Relaxed crystal structures

Bi3Ga5O12 (Ia-3d), relaxed in r2SCAN+rVV10:
{"group": "Ia-3d", "cell": {"a": 12.497}, "sites": [["Bi", "24c", 0.125, 0, 0.25], ["Ga", "16a", 0, 0, 0], ["Ga", "24d", 0.375, 0, 0.25], ["O", "96h", 0.9688, 0.0519, 0.1477]]}

Bi3Al5O12 (Ia-3d), relaxed in r2SCAN+rVV10:
{"group": "Ia-3d", "cell": {"a": 12.239}, "sites": [["Bi", "24c", 0.125, 0, 0.25], ["Al", "16a", 0, 0, 0], ["Al", "24d", 0.375, 0, 0.25], ["O", "96h", 0.9657, 0.0467, 0.1467]]}

Bi3Fe5O12 (Ia-3d), relaxed in r2SCAN+rVV10:
{"group": "Ia-3d", "cell": {"a": 12.552}, "sites": [["Bi", "24c", 0.125, 0, 0.25], ["Fe", "16a", 0, 0, 0], ["Fe", "24d", 0.375, 0, 0.25], ["O", "96h", 0.9696, 0.0532, 0.1484]]}

Bi3Sb5O12 (I-43m), relaxed in r2SCAN+rVV10:
{"group": "I-43m", "cell": {"a": 10.965}, "sites": [["Bi", "12d", 0.25, 0.5, 0], ["Sb", "12e", 0.2761, 0, 0], ["Sb", "8c", 0.2542, 0.2542, 0.2542], ["O", "24g", 0.1368, 0.1368, 0.3313], ["O", "24g", 0.901, 0.901, 0.6115]]}

Bi3Ga5O12 (C2/c), relaxed in r2SCAN+rVV10:
{"group": "C2/c", "cell": {"a": 12.215, "b": 12.881, "c": 6.72, "beta": 107.55}, "sites": [["Bi", "4b", 0, 0.5, 0], ["Bi", "4e", 0, 0.9668, 0.25], ["Bi", "4e", 0, 0.2494, 0.25], ["Ga", "8f", 0.2651, 0.6508, 0.375], ["Ga", "4e", 0, 0.7258, 0.25], ["Ga", "8f", 0.2348, 0.883, 0.1176], ["O", "8f", 0.4891, 0.6751, 0.5466], ["O", "8f", 0.107, 0.6193, 0.281], ["O", "8f", 0.3191, 0.675, 0.145], ["O", "8f", 0.1101, 0.407, 0.3099], ["O", "8f", 0.215, 0.8125, 0.3444], ["O", "8f", 0.3433, 0.5106, 0.4186]]}

Bi3Ga5O12 (R3c), relaxed in r2SCAN+rVV10:
{"group": "R3c", "cell": {"a": 10.792, "c": 13.528}, "sites": [["Bi", "18b", 0.499, -0.0023, 0], ["Ga", "6a", 0, 0, 0.0228], ["Ga", "6a", 0, 0, 0.231], ["Ga", "18b", 0.5032, 0.0003, 0.2308], ["O", "18b", 0.815, 0.9933, 0.9662], ["O", "18b", 0.2933, 0.9998, 0.9688], ["O", "18b", 0.7834, 0.4881, 0.9623], ["O", "18b", 0.2724, 0.4833, 0.9605]]}
